Relaxed point defects in CuLi3Si2Sr2O8 (P21212)

Each is one defect in a periodic cell, named by the atoms that it adds and removes. Nearby atoms may have rearranged, and its site needn't be the most stable one. Unless it was free, the lattice is the bulk crystal's, which may come from another functional.

O in place of one Li atom (Cu8Li23O65Si16Sr16, charge -3), loosely relaxed in r2SCAN:
128
Lattice="-10.4315 0 0 -5.2158 10.3979 0 0 0 -13.4114" pbc="T T T"
Cu -7.762 7.775 -13.254
Cu -10.567 10.23 -13.262
Cu -10.39 5.137 -13.088
O -3.719 0.594 -12.999
Cu -5.268 5.393 -13.03
O -6.933 9.5 -12.877
O -8.717 6.092 -12.651
O -12.172 9.428 -12.708
O -8.788 0.905 -12.57
O -12.11 4.438 -12.596
O -6.804 4.241 -12.544
O -3.628 6.26 -12.459
Sr -4.965 2.498 -11.792
Si -2.531 0.16 -11.738
Sr -10.402 7.845 -11.728
Si -7.792 5.176 -11.615
Si -13.05 5.303 -11.567
Si -13.004 10.391 -11.641
O -2.494 1.877 -11.511
Sr -10.544 2.304 -11.457
Sr -5.396 8.297 -11.286
O -6.805 0.967 -10.768
O -8.759 9.58 -10.761
O -1.141 0.119 -10.709
O -8.765 4.247 -10.699
O -6.914 6.169 -10.667
O -3.554 4.375 -10.605
O -12.081 6.222 -10.616
O -13.774 9.381 -10.64
Li -7.72 2.644 -10.094
Li -10.425 5.179 -10.072
Li -5.211 5.261 -10.095
Li -5.154 0.027 -10.015
Li -2.717 2.792 -9.974
Li -13.004 7.792 -9.982
Li -7.948 7.784 -10.008
O -6.135 3.583 -9.262
O -9.503 6.836 -9.323
O -11.342 8.787 -9.287
O -4.235 1.665 -9.237
O -9.274 1.863 -9.19
O -11.376 3.542 -9.234
O -4.281 6.85 -9.197
O -6.494 8.344 -8.944
Sr -2.397 0.022 -8.554
Sr -7.904 0.002 -8.409
Si -10.406 7.817 -8.361
Si -5.207 2.608 -8.326
Si -10.356 2.662 -8.282
Sr -13.034 5.221 -8.303
Sr -7.782 5.228 -8.332
Si -5.259 7.655 -8.163
O -6.172 1.648 -7.398
O -0.858 1.656 -7.367
O -11.36 6.879 -7.391
O -9.424 8.745 -7.428
O -4.247 3.532 -7.348
O -9.49 3.647 -7.291
O -14.744 8.72 -7.335
O -6.031 6.653 -7.121
Li -5.14 0.009 -6.817
Li -7.719 7.872 -6.826
Li -7.814 2.586 -6.72
Li -2.583 2.555 -6.712
Li -10.412 5.228 -6.667
Li -13.031 7.82 -6.673
Li -5.206 10.377 -6.673
Li -5.158 5.096 -6.575
O -8.762 0.94 -5.997
O -3.533 0.939 -6.004
O -12.067 4.235 -5.982
O -6.869 4.186 -5.953
O -8.74 6.134 -5.991
O -3.497 6.147 -5.967
O -12.076 9.446 -6.011
O -6.832 9.441 -5.986
Sr -10.395 7.798 -5.093
Si -13.025 10.386 -5.054
Si -7.804 10.383 -5.059
Sr -5.197 2.55 -5.044
Sr -10.414 2.585 -5.043
Si -13.006 5.179 -5.018
Si -7.81 5.172 -5.031
Sr -5.204 7.77 -4.999
O -6.867 0.936 -4.097
O -1.651 0.94 -4.1
O -8.768 4.226 -4.085
O -3.54 4.226 -4.09
O -12.054 6.122 -4.079
O -6.865 6.113 -4.071
O -13.97 9.436 -4.101
O -8.762 9.427 -4.123
Li -7.799 2.597 -3.368
Li -10.434 5.166 -3.404
Li -5.201 5.183 -3.36
Li -13.008 7.756 -3.371
Li -7.829 7.767 -3.384
Li -10.42 10.365 -3.397
Li -5.23 10.381 -3.362
Li -2.602 2.554 -3.334
O -9.519 6.76 -2.816
O -4.235 6.818 -2.753
O -11.35 8.725 -2.791
O -6.156 8.708 -2.777
O -9.473 1.641 -2.747
O -4.308 1.621 -2.747
O -11.359 3.545 -2.74
O -6.124 3.575 -2.742
Si -10.442 7.719 -1.853
Si -10.415 2.593 -1.796
Si -5.221 2.591 -1.788
Si -5.21 7.763 -1.824
Sr -2.608 5.147 -1.653
Sr -7.822 5.196 -1.718
Sr -7.871 10.325 -1.692
Sr -13.025 10.366 -1.742
O -0.932 1.645 -0.863
O -6.244 1.698 -0.871
O -11.444 6.839 -0.902
O -6.163 6.796 -0.926
O -9.433 8.559 -0.915
O -14.688 8.734 -0.914
O -9.47 3.54 -0.845
O -4.246 3.48 -0.809
Cu -2.591 2.532 -0.13
Cu -7.862 2.594 -0.145
Cu -13.108 7.743 -0.011
Cu -15.613 10.367 -0.038

O in place of one Li atom (Cu8Li23O65Si16Sr16, charge -2, atomic moments summing to 1 μB), loosely relaxed in r2SCAN:
128
Lattice="-10.4315 0 0 -5.2158 10.3979 0 0 0 -13.4114" pbc="T T T"
Cu -7.784 7.748 -13.286
Cu -2.679 2.555 -13.245
O -3.623 0.753 -13.077
Cu -10.427 5.081 -13.131
Cu -5.277 5.393 -13.039
O -6.966 9.484 -12.899
O -12.182 4.354 -12.652
O -8.759 6.075 -12.656
O -12.071 9.462 -12.719
O -8.768 0.873 -12.601
O -6.815 4.245 -12.564
O -3.621 6.253 -12.501
Si -2.494 0.14 -11.742
Sr -5.073 2.54 -11.692
Sr -10.413 7.822 -11.728
Si -12.973 10.375 -11.668
Si -7.811 5.171 -11.63
Si -13.073 5.278 -11.601
O -2.472 1.854 -11.439
Sr -10.477 2.262 -11.42
Sr -5.377 8.264 -11.324
O -6.802 0.967 -10.778
O -8.804 9.616 -10.843
O -1.122 0.075 -10.73
O -8.766 4.229 -10.707
O -12.068 6.175 -10.675
O -6.925 6.165 -10.689
O -13.745 9.355 -10.684
O -3.573 4.366 -10.623
Li -7.732 2.643 -10.053
Li -10.421 5.161 -10.063
Li -5.219 5.272 -10.078
Li -5.166 0.023 -9.998
Li -12.997 7.765 -10
Li -7.947 7.776 -10.024
Li -2.724 2.808 -9.93
O -6.134 3.576 -9.279
O -9.502 6.832 -9.332
O -11.343 8.772 -9.302
O -4.245 1.66 -9.238
O -9.28 1.85 -9.179
O -11.377 3.54 -9.233
O -4.274 6.853 -9.22
O -6.49 8.34 -8.967
Sr -2.396 0.018 -8.546
Si -10.404 7.812 -8.367
Sr -13.125 10.382 -8.416
Si -5.213 2.606 -8.323
Si -10.361 2.661 -8.274
Sr -13.034 5.228 -8.295
Sr -7.784 5.227 -8.326
Si -5.255 7.656 -8.181
O -6.183 1.651 -7.4
O -0.865 1.658 -7.363
O -4.25 3.534 -7.355
O -11.355 6.878 -7.394
O -9.421 8.748 -7.443
O -9.494 3.648 -7.288
O -14.742 8.719 -7.347
O -6.026 6.647 -7.144
Li -5.151 0.004 -6.817
Li -7.732 7.862 -6.812
Li -7.822 2.581 -6.718
Li -2.586 2.557 -6.703
Li -10.412 5.228 -6.66
Li -13.028 7.824 -6.675
Li -15.634 10.38 -6.671
Li -5.16 5.096 -6.569
O -8.764 0.941 -5.991
O -3.538 0.937 -6.013
O -12.069 4.238 -5.977
O -8.732 6.148 -5.981
O -3.49 6.153 -5.965
O -6.833 9.441 -5.995
O -12.068 9.452 -6.01
O -6.875 4.184 -5.944
Sr -10.395 7.802 -5.084
Si -13.022 10.389 -5.054
Si -7.805 10.384 -5.069
Sr -5.201 2.546 -5.043
Sr -10.414 2.598 -5.037
Si -13.004 5.185 -5.013
Si -7.809 5.176 -5.023
Sr -5.2 7.766 -5.013
O -6.87 0.937 -4.085
O -1.653 0.946 -4.11
O -8.776 4.246 -4.068
O -3.544 4.233 -4.089
O -12.048 6.126 -4.068
O -6.856 6.107 -4.061
O -13.965 9.433 -4.104
O -8.758 9.427 -4.125
Li -7.81 2.598 -3.375
Li -2.602 2.572 -3.362
Li -10.426 5.186 -3.365
Li -5.205 5.173 -3.358
Li -13.014 7.77 -3.384
Li -7.812 7.757 -3.399
Li -10.421 10.367 -3.399
Li -5.217 10.382 -3.4
O -11.361 8.731 -2.762
O -6.14 8.713 -2.784
O -9.498 1.641 -2.744
O -4.288 1.61 -2.736
O -6.127 3.547 -2.713
O -11.379 3.555 -2.706
O -9.491 6.809 -2.742
O -4.238 6.822 -2.743
Si -10.435 2.586 -1.779
Si -5.193 2.581 -1.775
Si -10.454 7.749 -1.806
Si -5.211 7.769 -1.816
Sr -7.817 10.321 -1.756
Sr -7.818 5.185 -1.71
Sr -2.619 5.189 -1.683
Sr -13.045 10.379 -1.748
O -11.43 6.839 -0.856
O -6.179 6.812 -0.918
O -14.693 8.736 -0.893
O -6.183 1.678 -0.813
O -0.971 1.659 -0.844
O -9.462 3.513 -0.831
O -4.199 3.484 -0.83
O -9.502 8.653 -0.834
Cu -7.846 2.573 -0.156
Cu -5.21 10.384 -0.055
Cu -13.096 7.792 -0.012
Cu -10.455 10.288 -0.003

O in place of one Sr atom (Cu8Li24O65Si16Sr15, charge -2), loosely relaxed in r2SCAN:
128
Lattice="-10.4315 0 0 -5.2158 10.3979 0 0 0 -13.4114" pbc="T T T"
Cu -10.455 0.126 -13.252
Cu -10.294 4.599 -12.974
O -3.506 0.961 -12.758
O -12.316 4.346 -12.76
O -8.662 0.76 -12.721
Cu -8.493 2.728 -12.724
O -6.873 9.48 -12.661
O -7.003 4.145 -12.595
O -8.831 6.019 -12.62
O -3.703 6.227 -12.558
O -11.955 9.361 -12.573
Cu -1.539 2.343 -12.509
O -10.247 2.822 -11.934
Sr -5.185 2.607 -11.84
Si -2.658 0.002 -11.728
Si -2.726 5.242 -11.674
Si -12.926 10.322 -11.662
Si -7.803 5.204 -11.605
Sr -10.438 7.614 -11.622
Sr -5.189 7.962 -11.585
O -6.792 6.236 -10.856
O -6.826 0.967 -10.767
O -1.784 1.043 -10.811
Li -10.28 1.31 -10.766
O -8.805 9.453 -10.795
O -3.611 4.242 -10.728
O -12.193 6.145 -10.723
O -13.845 9.405 -10.692
Li -10.444 4.088 -10.533
O -8.606 4.367 -10.487
Li -7.805 7.809 -10.059
Li -7.825 2.648 -10.036
Li -2.631 2.637 -10.02
Li -5.223 5.217 -10.048
Li -13.016 7.788 -10.005
Li -10.43 10.392 -10.049
O -4.259 1.644 -9.319
O -6.14 3.586 -9.313
O -4.272 6.854 -9.284
O -9.344 7.006 -9.257
O -11.365 8.758 -9.293
O -9.377 1.758 -9.158
O -6.273 8.637 -9.247
O -11.508 3.438 -9.12
Sr -2.532 0.01 -8.406
Si -5.208 2.611 -8.386
Sr -12.985 5.237 -8.377
Sr -13.099 10.385 -8.394
Sr -7.874 5.232 -8.328
Si -5.244 7.77 -8.325
Si -10.38 7.854 -8.336
Si -10.43 2.592 -8.237
O -6.173 1.666 -7.433
O -4.247 3.543 -7.418
O -11.33 6.881 -7.395
O -14.721 8.733 -7.386
O -9.487 8.831 -7.353
O -0.901 1.586 -7.295
O -9.53 3.592 -7.287
O -6.139 6.803 -7.337
Li -5.221 0.034 -6.742
Li -7.837 2.591 -6.731
Li -2.597 2.615 -6.739
Li -10.447 5.225 -6.673
Li -5.199 5.178 -6.732
Li -13.032 7.81 -6.703
Li -7.822 7.821 -6.735
Li -5.201 10.363 -6.68
O -8.765 0.934 -5.995
O -3.554 0.955 -6.003
O -12.103 4.26 -5.982
O -6.88 4.254 -5.983
O -8.758 6.192 -5.973
O -3.543 6.167 -6.003
O -12.093 9.445 -6.01
O -6.881 9.422 -5.982
Sr -10.443 2.588 -5.077
Sr -5.226 2.6 -5.08
Si -7.834 10.39 -5.054
Si -7.828 5.209 -5.036
Si -2.618 5.212 -5.036
Sr -10.438 7.821 -5.048
Sr -5.219 7.765 -5.048
Si -13.039 10.38 -5.046
O -6.866 0.931 -4.102
O -1.671 0.932 -4.101
O -8.8 4.265 -4.113
O -3.597 4.275 -4.104
O -6.877 6.134 -4.057
O -12.101 6.159 -4.08
O -13.98 9.411 -4.102
O -8.79 9.458 -4.088
Li -2.629 2.594 -3.45
Li -5.224 0.023 -3.375
Li -7.855 2.603 -3.437
Li -10.446 5.183 -3.381
Li -7.841 7.795 -3.37
Li -5.242 10.373 -3.422
Li -5.228 5.166 -3.34
Li -13.036 7.779 -3.318
O -9.501 1.597 -2.881
O -11.428 3.513 -2.841
O -6.237 3.488 -2.753
O -4.253 1.711 -2.74
O -9.512 6.84 -2.695
O -4.286 6.837 -2.665
O -6.174 8.745 -2.696
O -11.35 8.787 -2.694
Si -10.442 2.558 -1.943
Si -5.255 2.598 -1.785
Sr -7.849 0.069 -1.716
Sr -2.64 0.051 -1.736
Sr -7.847 5.165 -1.724
Si -10.468 7.777 -1.75
Si -5.221 7.814 -1.748
Sr -2.579 5.093 -1.65
O -9.43 3.526 -1.13
O -0.941 1.6 -1.01
O -6.115 1.583 -0.826
O -4.416 3.617 -0.819
O -11.453 6.87 -0.818
O -6.188 6.888 -0.769
O -9.482 8.686 -0.767
O -14.713 8.764 -0.787
Cu -5.271 5.234 -0.146
Cu -13.067 7.803 -0.143
Cu -7.847 7.762 -0.128
Cu -10.411 10.364 -0.078

O in place of one Sr atom (Cu8Li24O65Si16Sr15, charge -4), loosely relaxed in r2SCAN:
128
Lattice="-10.4315 0 0 -5.2158 10.3979 0 0 0 -13.4114" pbc="T T T"
Cu -5.179 5.256 -13.296
Cu -10.506 3.903 -13.17
Cu -7.844 2.643 -13.101
Cu -7.899 7.75 -13.107
Cu -10.557 1.345 -12.675
O -12.18 4.436 -12.661
O -8.711 0.971 -12.581
O -1.98 1.493 -12.608
O -6.844 4.255 -12.613
O -8.737 6.085 -12.647
O -12.114 9.446 -12.553
O -7.135 9.403 -12.605
O -3.636 6.26 -12.482
O -4.208 0.658 -11.973
Sr -5.27 8.008 -11.779
Sr -10.41 7.823 -11.725
Si -7.789 5.207 -11.635
Si -13.059 5.306 -11.607
Si -13.039 10.376 -11.596
Si -2.704 0.059 -11.534
Sr -5.28 2.657 -11.346
Li -1.743 2.573 -10.794
O -8.7 4.285 -10.661
O -3.519 4.317 -10.67
O -12.065 6.204 -10.678
O -6.804 6.151 -10.724
O -14.022 9.448 -10.682
O -6.966 0.953 -10.618
Li -8.615 2.39 -10.583
O -8.687 9.265 -10.522
O -1.732 0.733 -10.372
Li -5.084 0.01 -10.229
Li -10.406 5.081 -10.152
Li -0.039 0.057 -9.982
Li -5.139 5.319 -10.01
Li -13.04 7.799 -10.009
Li -7.763 7.768 -9.977
O -11.296 3.577 -9.294
O -9.483 6.781 -9.271
O -11.392 8.71 -9.316
O -6.116 8.693 -9.271
O -9.508 1.543 -9.162
O -4.18 6.837 -9.222
O -4.436 1.532 -9.142
O -5.966 3.731 -9.132
Sr -7.748 0.048 -8.359
Sr -7.81 5.139 -8.392
Sr -2.575 5.092 -8.383
Si -10.437 7.767 -8.371
Si -10.433 2.588 -8.335
Si -5.168 7.784 -8.32
Sr -7.873 10.383 -8.344
Si -5.195 2.617 -8.218
O -9.466 3.543 -7.379
O -11.4 6.83 -7.404
O -6.127 6.83 -7.372
O -9.515 8.713 -7.383
O -14.672 8.753 -7.364
O -0.974 1.697 -7.344
O -6.218 1.753 -7.258
O -4.18 3.491 -7.252
Li -10.415 0.021 -6.754
Li -10.406 5.233 -6.752
Li -5.217 0.021 -6.712
Li -7.824 2.612 -6.674
Li -2.582 2.559 -6.661
Li -5.194 5.198 -6.716
Li -13.031 7.785 -6.742
Li -7.804 7.798 -6.74
O -8.749 0.933 -6.027
O -3.58 0.914 -5.981
O -12.061 4.291 -6.001
O -6.854 4.281 -5.956
O -8.744 6.193 -6.047
O -3.549 6.16 -5.957
O -12.09 9.431 -6.014
O -6.874 9.437 -5.995
Sr -10.405 2.627 -5.166
Si -7.796 0.01 -5.051
Si -7.809 5.274 -5.059
Sr -10.417 7.831 -5.069
Sr -5.156 2.61 -5.046
Si -13.008 5.215 -5.031
Sr -5.19 7.854 -5.044
Si -7.816 10.39 -5.037
O -6.779 0.947 -4.167
O -1.64 0.979 -4.155
O -3.495 4.255 -4.069
O -8.793 4.372 -4.12
O -12.049 6.155 -4.078
O -6.87 6.226 -4.107
O -8.748 9.444 -4.074
O -13.954 9.471 -4.076
Li -7.693 2.714 -3.581
Li -2.559 2.569 -3.376
Li -10.402 5.215 -3.396
Li -5.18 5.235 -3.386
Li -13.023 7.833 -3.366
Li -5.181 0.016 -3.313
Li -0.084 0.102 -3.256
Li -7.815 7.862 -3.34
O -9.225 1.802 -3.208
O -4.241 1.7 -2.758
O -11.32 3.474 -2.761
O -6.158 3.609 -2.808
O -4.249 6.849 -2.76
O -11.394 8.776 -2.79
O -9.492 6.887 -2.693
O -6.147 8.74 -2.716
Si -10.213 2.459 -2.097
Si -5.246 2.629 -1.863
Si -5.199 7.779 -1.787
Si -10.463 7.865 -1.792
Sr -8.01 0.094 -1.692
Sr -12.926 5.205 -1.689
Sr -7.85 5.246 -1.694
Sr -2.469 0.027 -1.465
O -10.779 1.103 -1.448
O -9.281 3.371 -1.084
O -6.227 1.692 -0.956
O -4.333 3.653 -0.937
O -6.158 6.817 -0.87
O -9.546 8.846 -0.858
O -11.401 6.943 -0.823
O -14.697 8.675 -0.791
Cu -13.029 7.829 -0.255
Cu -5.259 0.128 -0.175
Cu -3.049 2.668 -0.039

O in place of one Sr atom (Cu8Li24O65Si16Sr15, charge -3, atomic moments summing to 1 μB), loosely relaxed in r2SCAN:
128
Lattice="-10.4315 0 0 -5.2158 10.3979 0 0 0 -13.4114" pbc="T T T"
Cu -10.481 0.205 -13.181
Cu -10.299 4.605 -12.958
O -12.33 4.392 -12.782
O -8.64 0.726 -12.725
O -3.514 0.966 -12.704
Cu -8.496 2.728 -12.721
Cu -1.55 2.399 -12.586
O -6.995 4.138 -12.571
O -8.809 6.027 -12.622
O -6.871 9.507 -12.65
O -3.72 6.255 -12.496
O -11.927 9.336 -12.51
Sr -5.194 2.595 -11.854
O -10.269 2.838 -11.896
Si -2.655 0.008 -11.691
Si -2.728 5.251 -11.663
Si -7.797 5.207 -11.599
Sr -10.421 7.596 -11.627
Sr -5.201 7.997 -11.599
Si -12.921 10.309 -11.645
Li -10.321 1.35 -10.764
O -6.78 6.239 -10.849
O -8.802 9.421 -10.786
O -6.836 0.966 -10.742
O -1.795 0.996 -10.718
O -3.599 4.23 -10.721
O -12.177 6.128 -10.7
O -13.845 9.401 -10.665
Li -10.445 4.104 -10.529
O -8.606 4.399 -10.462
Li -7.855 2.657 -10.071
Li -5.218 5.219 -10.077
Li -7.805 7.805 -10.059
Li -10.429 10.383 -10.068
Li -2.605 2.625 -10.044
Li -13.013 7.778 -10.015
O -4.274 1.631 -9.309
O -6.139 3.587 -9.305
O -4.264 6.849 -9.267
O -11.362 8.753 -9.28
O -9.379 1.757 -9.151
O -9.334 7.009 -9.23
O -6.275 8.621 -9.23
O -11.509 3.443 -9.104
Sr -2.533 0.01 -8.416
Si -5.213 2.606 -8.381
Sr -12.985 5.223 -8.377
Sr -13.097 10.389 -8.399
Sr -7.862 5.226 -8.325
Si -5.24 7.764 -8.314
Si -10.381 7.852 -8.32
Si -10.43 2.591 -8.233
O -6.179 1.669 -7.421
O -4.25 3.537 -7.41
O -11.333 6.874 -7.386
O -14.721 8.734 -7.377
O -0.899 1.583 -7.288
O -9.526 3.588 -7.28
O -6.133 6.797 -7.323
O -9.494 8.831 -7.334
Li -5.223 0.032 -6.742
Li -7.839 2.592 -6.733
Li -2.6 2.605 -6.742
Li -10.443 5.22 -6.677
Li -5.194 5.172 -6.728
Li -13.037 7.809 -6.705
Li -7.826 7.82 -6.738
Li -5.203 10.358 -6.679
O -8.764 0.935 -5.998
O -3.555 0.955 -6
O -12.105 4.256 -5.987
O -6.879 4.257 -5.981
O -8.759 6.186 -5.977
O -3.541 6.162 -6.007
O -12.096 9.441 -6.012
O -6.887 9.419 -5.983
Sr -10.442 2.585 -5.082
Sr -5.231 2.594 -5.08
Si -7.836 10.388 -5.052
Si -7.831 5.207 -5.032
Si -2.618 5.207 -5.039
Sr -10.44 7.819 -5.047
Sr -5.225 7.763 -5.045
Si -13.04 10.379 -5.049
O -6.864 0.925 -4.106
O -1.668 0.929 -4.107
O -8.803 4.257 -4.12
O -3.598 4.266 -4.115
O -6.886 6.137 -4.057
O -12.102 6.153 -4.085
O -13.987 9.415 -4.108
O -8.791 9.457 -4.086
Li -2.626 2.589 -3.456
Li -5.231 0.023 -3.359
Li -7.859 2.608 -3.421
Li -10.433 5.177 -3.379
Li -7.844 7.8 -3.351
Li -5.248 10.374 -3.408
Li -5.228 5.165 -3.339
Li -13.044 7.781 -3.319
O -9.494 1.599 -2.899
O -11.427 3.51 -2.863
O -4.246 1.714 -2.761
O -6.231 3.494 -2.775
O -9.516 6.829 -2.722
O -4.302 6.826 -2.711
O -6.174 8.748 -2.706
O -11.363 8.771 -2.729
Si -10.435 2.562 -1.961
Si -5.251 2.6 -1.805
Si -10.465 7.777 -1.778
Si -5.214 7.81 -1.769
Sr -7.857 0.072 -1.697
Sr -2.65 0.056 -1.707
Sr -2.569 5.097 -1.666
Sr -7.841 5.167 -1.696
O -9.434 3.533 -1.149
O -0.939 1.596 -1.045
O -6.114 1.585 -0.863
O -4.405 3.614 -0.841
O -11.438 6.875 -0.835
O -6.178 6.895 -0.78
O -14.685 8.74 -0.827
O -9.477 8.692 -0.817
Cu -5.238 5.248 -0.192
Cu -13.057 7.793 -0.19
Cu -7.846 7.786 -0.168
Cu -10.438 10.358 -0.092

O in place of one Cu atom (Cu7Li24O65Si16Sr16, charge -1), loosely relaxed in r2SCAN:
128
Lattice="-10.4315 0 0 -5.2158 10.3979 0 0 0 -13.4114" pbc="T T T"
Cu -2.718 2.651 -13.151
Cu -7.742 2.612 -13.112
Cu -7.863 7.693 -13.121
O -3.513 0.949 -12.571
O -8.562 0.973 -12.562
O -6.858 4.246 -12.594
O -8.786 6.062 -12.618
O -3.55 6.114 -12.564
O -12.096 4.22 -12.55
O -7.025 9.301 -12.525
O -12.044 9.382 -12.492
Sr -10.429 2.412 -11.817
Sr -5.16 7.888 -11.799
Sr -10.425 7.783 -11.653
Sr -5.204 2.559 -11.624
Si -7.821 5.167 -11.621
Si -2.613 5.184 -11.599
Si -12.961 10.375 -11.565
Si -7.848 10.351 -11.588
O -1.631 0.868 -10.669
O -8.771 4.222 -10.687
O -12.079 6.128 -10.675
O -6.871 6.131 -10.705
O -13.991 9.473 -10.665
O -6.808 0.892 -10.578
O -3.559 4.246 -10.648
O -8.842 9.488 -10.611
Li -10.44 5.116 -10.064
Li -7.79 7.807 -10.06
Li -7.841 2.569 -10.028
Li -2.566 2.577 -10.041
Li -5.206 5.23 -10.045
Li -13.045 7.792 -10.028
Li -5.209 10.368 -9.982
Li -10.43 10.372 -9.938
O -9.471 1.63 -9.319
O -4.234 1.663 -9.285
O -11.389 3.524 -9.326
O -6.156 3.542 -9.305
O -9.476 6.842 -9.305
O -4.255 6.849 -9.311
O -11.404 8.718 -9.288
O -6.171 8.733 -9.312
Si -10.426 2.587 -8.388
Sr -7.819 5.198 -8.363
Sr -2.603 5.19 -8.35
Si -10.432 7.784 -8.353
Si -5.214 7.791 -8.369
Si -5.202 2.603 -8.348
Sr -13.037 10.386 -8.32
Sr -7.819 10.387 -8.334
O -6.151 1.648 -7.399
O -0.936 1.643 -7.416
O -9.475 3.544 -7.437
O -4.267 3.554 -7.387
O -11.371 6.837 -7.39
O -6.166 6.843 -7.414
O -14.708 8.746 -7.408
O -9.491 8.747 -7.402
Li -5.214 0.009 -6.691
Li -7.802 2.6 -6.707
Li -2.606 2.597 -6.709
Li -10.428 5.218 -6.718
Li -5.214 5.202 -6.711
Li -13.031 7.788 -6.698
Li -7.816 7.794 -6.701
Li -5.215 10.395 -6.69
O -3.551 0.942 -5.991
O -8.76 0.956 -6.001
O -12.092 4.267 -6.022
O -6.866 4.255 -6.009
O -3.568 6.145 -6.022
O -8.771 6.151 -6.005
O -12.104 9.447 -5.979
O -6.879 9.441 -5.988
Sr -10.421 2.625 -5.126
Sr -5.194 2.593 -5.051
Si -13.037 5.216 -5.062
Si -7.81 5.209 -5.057
Sr -10.422 7.846 -5.053
Sr -5.204 7.803 -5.058
Si -7.824 0.014 -5.021
Si -2.601 0.002 -5.024
O -6.863 0.964 -4.094
O -1.627 0.964 -4.12
O -8.753 4.263 -4.105
O -3.544 4.26 -4.104
O -12.097 6.203 -4.142
O -6.865 6.159 -4.108
O -14.014 9.483 -4.077
O -8.758 9.456 -4.068
Li -10.407 5.301 -3.485
Li -0.032 0.024 -3.399
Li -7.795 2.595 -3.431
Li -2.573 2.555 -3.37
Li -5.223 5.194 -3.396
Li -7.804 7.823 -3.377
Li -13.049 7.853 -3.371
Li -5.237 0.02 -3.27
O -11.312 3.72 -2.905
O -9.506 1.733 -2.82
O -4.275 6.83 -2.782
O -4.217 1.671 -2.72
O -6.168 3.525 -2.73
O -9.47 6.887 -2.719
O -11.417 8.743 -2.704
O -6.132 8.74 -2.7
Si -10.412 2.757 -1.957
Si -5.201 2.586 -1.795
Sr -2.615 5.198 -1.769
Si -10.445 7.812 -1.78
Si -5.191 7.759 -1.784
Sr -7.832 5.189 -1.733
Sr -8.076 0.076 -1.55
Sr -7.714 10.315 -1.549
O -1.262 2.014 -1.171
O -9.513 3.538 -0.85
O -6.17 6.804 -0.859
O -6.138 1.624 -0.842
O -4.292 3.557 -0.821
O -11.358 6.821 -0.819
O -14.654 8.597 -0.775
O -9.529 8.741 -0.782
O -10.886 0.916 -0.484
Cu -10.494 10.372 -0.25
Cu -5.191 5.215 -0.151
Cu -10.475 5.153 -0.097
Cu -12.984 7.772 -0.115

O in place of one Cu atom (Cu7Li24O65Si16Sr16, charge -3), loosely relaxed in r2SCAN:
128
Lattice="-10.4315 0 0 -5.2158 10.3979 0 0 0 -13.4114" pbc="T T T"
Cu -2.873 2.427 -13.233
Cu -7.849 2.656 -13.18
Cu -7.865 7.77 -13.216
O -6.914 4.272 -12.609
O -8.793 6.126 -12.585
O -7.027 9.431 -12.567
O -8.557 0.98 -12.486
O -12.133 4.21 -12.493
O -3.609 6.112 -12.471
O -12.026 9.389 -12.447
O -3.699 0.932 -12.345
Sr -10.616 2.172 -12.247
Sr -5.189 7.911 -11.796
Sr -5.304 2.627 -11.596
Si -7.841 5.195 -11.617
Si -2.636 5.168 -11.559
Sr -10.443 7.751 -11.636
Si -7.893 10.337 -11.524
Si -12.947 10.367 -11.525
O -8.766 4.246 -10.668
O -6.861 6.144 -10.703
O -1.654 0.861 -10.636
O -3.577 4.227 -10.597
O -12.097 6.122 -10.637
O -13.985 9.454 -10.64
O -6.81 0.889 -10.526
O -8.802 9.395 -10.549
Li -7.978 2.535 -10.101
Li -10.473 5.009 -10.126
Li -10.407 0.006 -9.963
Li -2.559 2.585 -10.046
Li -5.19 5.252 -10.03
Li -13.053 7.782 -10.015
Li -7.794 7.777 -10.001
Li -10.404 10.376 -9.951
O -9.477 1.599 -9.272
O -4.231 1.642 -9.261
O -11.41 3.518 -9.26
O -6.142 3.542 -9.282
O -9.467 6.828 -9.283
O -4.246 6.852 -9.295
O -11.395 8.703 -9.275
O -6.153 8.745 -9.299
Si -10.423 2.575 -8.364
Sr -7.814 5.175 -8.37
Si -5.201 7.798 -8.356
Si -5.188 2.597 -8.33
Sr -13.017 5.19 -8.327
Si -10.418 7.776 -8.337
Sr -13.014 10.388 -8.294
Sr -7.803 10.39 -8.295
O -6.128 1.646 -7.371
O -0.926 1.63 -7.386
O -9.453 3.536 -7.432
O -4.239 3.547 -7.38
O -11.355 6.837 -7.367
O -6.155 6.847 -7.414
O -14.69 8.743 -7.394
O -9.478 8.75 -7.396
Li -10.403 0.013 -6.671
Li -7.776 2.592 -6.688
Li -2.565 2.602 -6.682
Li -10.405 5.203 -6.717
Li -5.186 5.212 -6.703
Li -13.011 7.778 -6.668
Li -7.788 7.796 -6.686
Li -5.202 0.008 -6.648
O -6.808 4.279 -6.051
O -8.727 0.92 -6.02
O -3.523 0.937 -5.978
O -12.081 4.277 -6.042
O -3.549 6.147 -5.999
O -8.726 6.172 -6.047
O -12.082 9.416 -5.983
O -6.856 9.442 -5.987
Sr -10.373 2.634 -5.097
Si -7.745 5.243 -5.099
Sr -5.149 2.598 -5.023
Si -13.007 5.207 -5.049
Sr -10.399 7.828 -5.03
Sr -5.161 7.841 -5.019
Si -13.009 10.396 -5.019
Si -7.793 10.389 -5.008
O -6.798 0.957 -4.152
O -8.668 4.307 -4.158
O -6.807 6.2 -4.155
O -1.619 0.939 -4.083
O -3.515 4.252 -4.096
O -12.06 6.191 -4.14
O -8.741 9.432 -4.078
O -13.961 9.465 -4.059
Li -7.787 2.605 -3.488
Li -10.322 5.241 -3.507
Li -5.185 5.195 -3.363
Li -10.424 0.106 -3.26
Li -13.013 7.803 -3.296
Li -7.768 7.828 -3.315
Li -5.252 0.009 -3.227
Li -2.503 2.544 -3.239
O -11.113 3.67 -3.061
O -9.395 1.817 -3.01
O -4.258 6.793 -2.754
O -4.292 1.656 -2.709
O -6.18 3.539 -2.75
O -9.431 6.861 -2.688
O -11.373 8.702 -2.715
O -6.095 8.727 -2.692
Si -10.561 2.488 -1.924
Si -5.265 2.579 -1.782
Sr -12.899 4.943 -1.762
Si -5.189 7.72 -1.776
Si -10.399 7.809 -1.765
Sr -7.899 5.093 -1.74
Sr -2.377 0.075 -1.565
Sr -8.24 0.143 -1.515
O -1.827 2.556 -1.397
O -10.548 0.955 -1.115
O -6.231 1.616 -0.857
O -6.234 6.796 -0.885
O -9.622 3.442 -0.832
O -11.295 6.829 -0.758
O -9.483 8.787 -0.814
O -4.424 3.547 -0.748
O -14.658 8.511 -0.714
Cu -12.982 7.664 -0.284
Cu -5.19 5.265 -0.179
Cu -10.536 10.374 -0.247
Cu -10.457 5.077 -0.089
